Relaxed structures: I4/mmm WSi2(110) on Pm-3m ScRh3(100)

5 cells of WSi2(110) on 6 of ScRh3(100), with [001] along [010]; the film is strained by +3.1% and −0.2% in the plane and +0.0% along its normal. The learned potential PET-MAD placed the film on the substrate, for up to three pairs of terminations. DFT then relaxed up to 6 Å on each side of the interface, with the rest of the substrate held and the rest of the film rigid, and the same atoms of each slab alone.

The interface (54 Rh, 18 Sc, 60 Si and 30 W atoms), relaxed in r2SCAN+rVV10:
162
Lattice="-7.7817 0 0 -3.8909 -11.6726 0 0 0 38.4" pbc="T T F"
Rh -9.726 -9.727 7.717
Rh -5.835 -9.727 7.717
Sc -7.779 -7.781 7.691
Sc -3.888 -7.781 7.691
Rh -9.726 -5.836 7.717
Rh -5.835 -5.836 7.717
Sc -7.779 -3.89 7.691
Sc -3.888 -3.89 7.691
Rh -5.835 -1.945 7.717
Rh -1.944 -1.945 7.717
Sc -7.779 0.001 7.691
Sc -3.888 0.001 7.691
Rh -7.782 -9.726 9.601
Rh -3.891 -9.726 9.601
Rh -9.727 -7.782 9.601
Rh -5.836 -7.782 9.601
Rh -7.782 -5.835 9.601
Rh -3.891 -5.835 9.601
Rh -5.836 -3.891 9.601
Rh -1.945 -3.891 9.601
Rh -7.782 -1.945 9.601
Rh -3.891 -1.945 9.601
Rh -5.836 0 9.601
Rh -1.945 0 9.601
Sc -7.783 -11.67 11.546
Sc -3.893 -11.67 11.546
Rh -9.728 -9.725 11.528
Rh -5.837 -9.725 11.528
Sc -7.783 -7.779 11.546
Sc -3.893 -7.779 11.546
Rh -5.837 -5.835 11.528
Rh -1.946 -5.835 11.528
Sc -7.783 -3.888 11.546
Sc -3.893 -3.888 11.546
Rh -5.837 -1.944 11.528
Rh -1.946 -1.944 11.528
Rh -9.704 -7.78 13.421
Rh -5.861 -7.78 13.421
Rh -7.784 -9.768 13.464
Rh -3.892 -9.759 13.452
Rh -7.781 -5.792 13.464
Rh -3.891 -5.801 13.452
Rh -5.846 -3.875 13.492
Rh -1.935 -3.878 13.498
Rh -7.782 -1.941 13.498
Rh -3.891 -1.946 13.498
Rh -5.828 -0.012 13.492
Rh -1.958 -0.01 13.498
Sc -3.891 -7.78 15.151
Sc -7.782 -7.78 15.274
Sc -3.894 -11.624 15.391
Rh -9.699 -9.743 15.412
Rh -5.864 -9.735 15.413
Rh -9.699 -5.825 15.413
Rh -5.865 -5.817 15.412
Sc -3.888 -3.936 15.391
Sc -7.782 -3.834 15.456
Rh -5.836 -1.944 15.518
Rh -1.945 -1.944 15.512
Sc -3.891 -0.053 15.456
Rh -3.893 -9.476 17.164
Rh -9.644 -7.79 17.235
Rh -5.919 -7.77 17.235
Rh -3.888 -6.085 17.164
Rh -7.775 -9.699 17.382
Rh -7.788 -5.861 17.382
Rh -3.892 -2.057 17.359
Rh -7.78 -1.831 17.359
Rh -9.78 -11.534 17.617
Rh -5.779 -11.535 17.616
Rh -5.783 -4.025 17.616
Rh -2.002 -4.026 17.616
Si -9.093 -10.036 19.376
Si -6.469 -10.039 19.381
W -7.78 -7.78 19.385
Si -5.137 -7.783 19.428
Si -2.641 -7.777 19.429
Si -9.091 -5.521 19.382
Si -6.468 -5.524 19.376
W -3.89 -10.134 19.513
W -3.888 -5.426 19.513
W -7.779 -3.113 19.511
Si -5.156 -2.979 19.524
Si -2.621 -2.979 19.526
Si -6.513 -0.909 19.524
Si -1.267 -0.908 19.526
W -3.891 -0.775 19.511
Si -10.378 -10.111 21.705
W -7.781 -10.099 21.696
Si -5.183 -10.113 21.706
Si -9.065 -7.782 21.671
Si -6.495 -7.778 21.671
W -3.889 -7.78 21.715
W -7.78 -5.461 21.696
Si -5.183 -5.449 21.705
Si -2.596 -5.447 21.706
Si -6.489 -3.132 21.725
W -3.89 -3.103 21.746
Si -1.289 -3.133 21.725
W -7.78 -0.785 21.746
Si -5.18 -0.756 21.725
Si -2.598 -0.755 21.725
Si -9.064 -10.11 23.972
Si -6.496 -10.11 23.972
W -3.889 -10.114 23.972
W -7.78 -7.78 23.954
Si -5.175 -7.78 23.973
Si -2.603 -7.78 23.973
Si -9.064 -5.45 23.972
Si -6.496 -5.45 23.973
W -3.889 -5.447 23.972
W -7.78 -3.114 23.975
Si -5.177 -3.114 23.992
Si -2.602 -3.114 23.991
Si -6.493 -0.773 23.992
W -3.889 -0.773 23.975
Si -1.285 -0.774 23.991
Si -10.386 -10.115 26.235
W -7.78 -10.115 26.235
Si -5.174 -10.116 26.236
Si -9.065 -7.781 26.236
Si -6.495 -7.781 26.235
W -3.889 -7.78 26.235
W -7.78 -5.446 26.235
Si -5.174 -5.447 26.236
Si -2.604 -5.446 26.235
Si -6.495 -3.112 26.235
W -3.889 -3.111 26.235
Si -1.283 -3.112 26.236
W -7.78 -0.777 26.235
Si -5.174 -0.778 26.236
Si -2.604 -0.777 26.235
W -3.889 -10.112 28.437
W -7.78 -7.778 28.437
W -3.889 -5.443 28.437
W -7.78 -3.109 28.437
W -3.889 -0.774 28.437
Si -9.073 -10.113 28.508
Si -6.487 -10.114 28.506
Si -5.183 -7.779 28.508
Si -2.596 -7.779 28.506
Si -9.073 -5.444 28.508
Si -6.487 -5.444 28.506
Si -5.183 -3.109 28.508
Si -2.596 -3.11 28.506
Si -6.487 -0.775 28.506
Si -1.292 -0.775 28.508
W -7.779 -10.112 30.627
W -3.888 -7.778 30.627
W -7.779 -5.443 30.627
W -3.888 -3.109 30.627
W -7.779 -0.774 30.627
Si -10.417 -10.114 30.767
Si -5.147 -10.111 30.772
Si -9.038 -7.776 30.772
Si -6.526 -7.78 30.767
Si -5.147 -5.442 30.772
Si -2.635 -5.445 30.767
Si -6.526 -3.111 30.767
Si -1.256 -3.107 30.772
Si -5.147 -0.773 30.772
Si -2.635 -0.776 30.767

The strained slab of I4/mmm WSi2(110) alone (60 Si and 30 W atoms), relaxed in r2SCAN+rVV10:
90
Lattice="-7.7817 0 0 -3.8909 -11.6726 0 0 0 25.6" pbc="T T F"
Si -9.022 -10.096 7.109
Si -6.528 -10.145 7.109
Si -5.132 -7.762 7.109
Si -2.637 -7.811 7.109
Si -6.527 -5.476 7.109
Si -9.023 -5.427 7.109
Si -5.132 -3.093 7.109
Si -2.637 -3.142 7.109
Si -6.528 -0.807 7.109
Si -1.241 -0.758 7.109
W -3.884 -10.121 7.252
W -7.775 -7.786 7.252
W -3.884 -5.452 7.252
W -7.775 -3.117 7.252
W -3.884 -0.783 7.252
Si -10.379 -10.121 9.379
W -7.775 -10.121 9.425
Si -5.171 -10.121 9.378
Si -9.062 -7.786 9.378
Si -6.488 -7.786 9.379
W -3.884 -7.786 9.425
W -7.775 -5.452 9.425
Si -5.171 -5.452 9.378
Si -2.597 -5.452 9.379
Si -6.488 -3.117 9.379
W -3.884 -3.117 9.425
Si -1.28 -3.117 9.378
W -7.775 -0.783 9.425
Si -5.171 -0.783 9.378
Si -2.597 -0.783 9.379
Si -9.069 -10.121 11.658
Si -6.482 -10.121 11.658
W -3.885 -10.121 11.664
Si -10.373 -7.786 11.658
W -7.776 -7.786 11.664
Si -5.178 -7.786 11.658
Si -9.069 -5.452 11.658
Si -6.482 -5.452 11.658
W -3.885 -5.452 11.664
W -7.776 -3.117 11.664
Si -5.178 -3.117 11.658
Si -2.592 -3.117 11.658
Si -6.482 -0.783 11.658
W -3.885 -0.783 11.664
Si -1.287 -0.783 11.658
Si -10.382 -10.121 13.922
W -7.776 -10.12 13.922
Si -5.17 -10.121 13.923
Si -9.061 -7.786 13.923
Si -6.491 -7.786 13.922
W -3.885 -7.785 13.922
W -7.776 -5.451 13.922
Si -5.17 -5.452 13.923
Si -2.6 -5.452 13.922
Si -6.491 -3.117 13.922
W -3.885 -3.116 13.922
Si -1.279 -3.117 13.923
W -7.776 -0.782 13.922
Si -5.17 -0.783 13.923
Si -2.6 -0.782 13.922
W -3.885 -10.118 16.124
W -7.776 -7.783 16.124
W -3.885 -5.449 16.124
W -7.776 -3.114 16.124
W -3.885 -0.779 16.124
Si -9.069 -10.118 16.195
Si -6.483 -10.119 16.193
Si -10.374 -7.784 16.193
Si -5.178 -7.784 16.195
Si -9.069 -5.449 16.195
Si -6.483 -5.45 16.193
Si -5.178 -3.115 16.195
Si -2.592 -3.115 16.193
Si -6.483 -0.781 16.193
Si -1.288 -0.78 16.195
W -7.775 -10.118 18.314
W -3.884 -7.783 18.314
W -7.774 -5.449 18.314
W -3.884 -3.114 18.314
W -7.775 -0.78 18.314
Si -10.413 -10.12 18.454
Si -5.143 -10.116 18.459
Si -9.034 -7.781 18.459
Si -6.522 -7.785 18.454
Si -2.631 -5.45 18.454
Si -5.143 -5.447 18.459
Si -6.522 -3.116 18.454
Si -1.252 -3.112 18.459
Si -5.143 -0.778 18.459
Si -2.631 -0.781 18.454

The interface (54 Rh, 18 Sc, 60 Si and 30 W atoms), relaxed in r2SCAN+rVV10:
162
Lattice="-7.7817 0 0 -3.8909 -11.6726 0 0 0 38.4" pbc="T T F"
Rh -7.78 -9.727 7.61
Rh -3.889 -9.727 7.61
Rh -9.725 -7.788 7.611
Rh -5.834 -7.788 7.611
Rh -7.78 -5.837 7.61
Rh -3.889 -5.837 7.61
Rh -5.834 -3.898 7.611
Rh -1.943 -3.898 7.611
Rh -7.78 -1.946 7.61
Rh -3.889 -1.946 7.61
Rh -5.834 -0.007 7.611
Rh -1.943 -0.007 7.611
Rh -9.726 -9.728 9.437
Rh -5.835 -9.728 9.437
Rh -9.726 -5.837 9.437
Rh -5.835 -5.837 9.437
Rh -5.835 -1.946 9.437
Rh -1.945 -1.946 9.437
Sc -11.67 -11.671 9.462
Sc -7.779 -11.671 9.462
Sc -7.779 -7.78 9.462
Sc -3.889 -7.78 9.462
Sc -7.779 -3.889 9.462
Sc -3.889 -3.889 9.462
Rh -7.78 -9.728 11.384
Rh -3.889 -9.728 11.384
Rh -9.727 -7.786 11.384
Rh -5.836 -7.786 11.384
Rh -7.78 -5.837 11.384
Rh -3.889 -5.837 11.384
Rh -5.836 -3.895 11.384
Rh -1.945 -3.895 11.384
Rh -7.78 -1.946 11.384
Rh -3.889 -1.946 11.384
Rh -5.836 -0.004 11.384
Rh -1.945 -0.004 11.384
Rh -9.726 -9.769 13.341
Rh -5.836 -9.749 13.324
Sc -7.792 -7.816 13.299
Sc -3.877 -7.817 13.299
Rh -5.834 -5.852 13.313
Rh -1.946 -5.825 13.313
Sc -7.769 -3.861 13.299
Sc -3.903 -3.86 13.299
Rh -5.835 -1.909 13.341
Rh -1.944 -1.929 13.324
Sc -7.781 -0.001 13.37
Sc -3.89 -0.003 13.37
Rh -9.727 -7.781 15.202
Rh -5.834 -7.731 15.168
Rh -7.78 -5.839 15.241
Rh -3.89 -5.839 15.245
Rh -5.834 -3.897 15.202
Rh -1.945 -3.947 15.169
Rh -7.803 -9.734 15.322
Rh -3.865 -9.735 15.327
Rh -7.757 -1.944 15.322
Rh -3.913 -1.943 15.327
Rh -5.835 -0.003 15.417
Rh -1.944 -0.003 15.373
Rh -5.835 -9.556 17.022
Rh -1.943 -2.122 17.023
Sc -8.008 -7.705 17.106
Sc -3.662 -7.706 17.108
Sc -7.553 -3.974 17.106
Sc -4.116 -3.973 17.107
Sc -7.765 -0.004 17.224
Sc -3.904 -0.002 17.223
Rh -9.726 -9.691 17.41
Rh -5.834 -1.988 17.41
Rh -5.835 -6.356 17.479
Rh -1.943 -5.325 17.478
Si -8.437 -9.409 19.446
Si -3.231 -9.411 19.446
Si -7.122 -2.272 19.447
Si -4.546 -2.27 19.446
W -5.833 -9.428 19.483
Si -7.09 -6.903 19.539
Si -4.577 -6.904 19.541
Si -8.469 -4.779 19.538
Si -3.201 -4.778 19.54
W -1.944 -2.253 19.483
W -9.725 -7.1 19.623
W -5.835 -4.581 19.623
W -5.834 -0.004 19.656
Si -3.219 -0.004 19.768
Si -0.667 -0.004 19.768
W -9.725 -9.358 21.808
Si -7.127 -9.337 21.779
Si -4.541 -9.338 21.781
Si -8.443 -7.024 21.789
W -5.834 -7.029 21.79
Si -3.225 -7.025 21.788
Si -7.116 -4.657 21.789
Si -4.553 -4.656 21.788
W -1.943 -4.652 21.79
Si -8.432 -2.344 21.78
W -5.834 -2.323 21.808
Si -3.236 -2.343 21.78
Si -7.098 -0.004 21.845
Si -4.57 -0.004 21.845
W -1.943 -0.004 21.887
Si -8.44 -9.338 24.064
W -5.834 -9.337 24.068
Si -3.228 -9.338 24.064
W -9.725 -7.001 24.06
Si -7.122 -7.012 24.066
Si -4.545 -7.012 24.066
Si -8.437 -4.67 24.066
W -5.834 -4.681 24.06
Si -3.232 -4.669 24.066
Si -7.119 -2.344 24.064
Si -4.549 -2.344 24.064
W -1.943 -2.344 24.068
W -5.834 -0.004 24.091
Si -3.237 -0.004 24.103
Si -0.649 -0.004 24.103
W -9.725 -9.342 26.33
Si -7.119 -9.343 26.331
Si -4.549 -9.343 26.33
Si -8.44 -7.008 26.33
W -5.834 -7.008 26.33
Si -3.228 -7.009 26.331
Si -7.119 -4.674 26.331
Si -4.549 -4.674 26.33
W -1.943 -4.673 26.33
Si -8.44 -2.339 26.33
W -5.834 -2.339 26.33
Si -3.228 -2.34 26.331
Si -7.119 -0.005 26.331
Si -4.549 -0.005 26.33
W -1.943 -0.004 26.33
W -5.834 -9.34 28.532
W -9.725 -7.005 28.532
W -5.834 -4.671 28.532
W -1.943 -2.336 28.532
W -5.834 -0.002 28.532
Si -8.432 -9.341 28.601
Si -3.236 -9.34 28.603
Si -7.127 -7.006 28.603
Si -4.541 -7.006 28.601
Si -8.432 -4.672 28.601
Si -3.236 -4.671 28.603
Si -7.127 -2.337 28.603
Si -4.541 -2.337 28.601
Si -3.236 -0.002 28.603
Si -0.65 -0.003 28.601
W -9.724 -9.34 30.722
W -5.833 -7.005 30.722
W -1.942 -4.671 30.722
W -5.833 -2.336 30.722
W -1.942 -0.002 30.722
Si -7.092 -9.338 30.867
Si -4.58 -9.342 30.862
Si -8.471 -7.007 30.862
Si -3.201 -7.004 30.867
Si -7.092 -4.669 30.867
Si -4.58 -4.673 30.862
Si -8.471 -2.338 30.862
Si -3.201 -2.335 30.867
Si -7.092 0 30.867
Si -4.58 -0.004 30.862
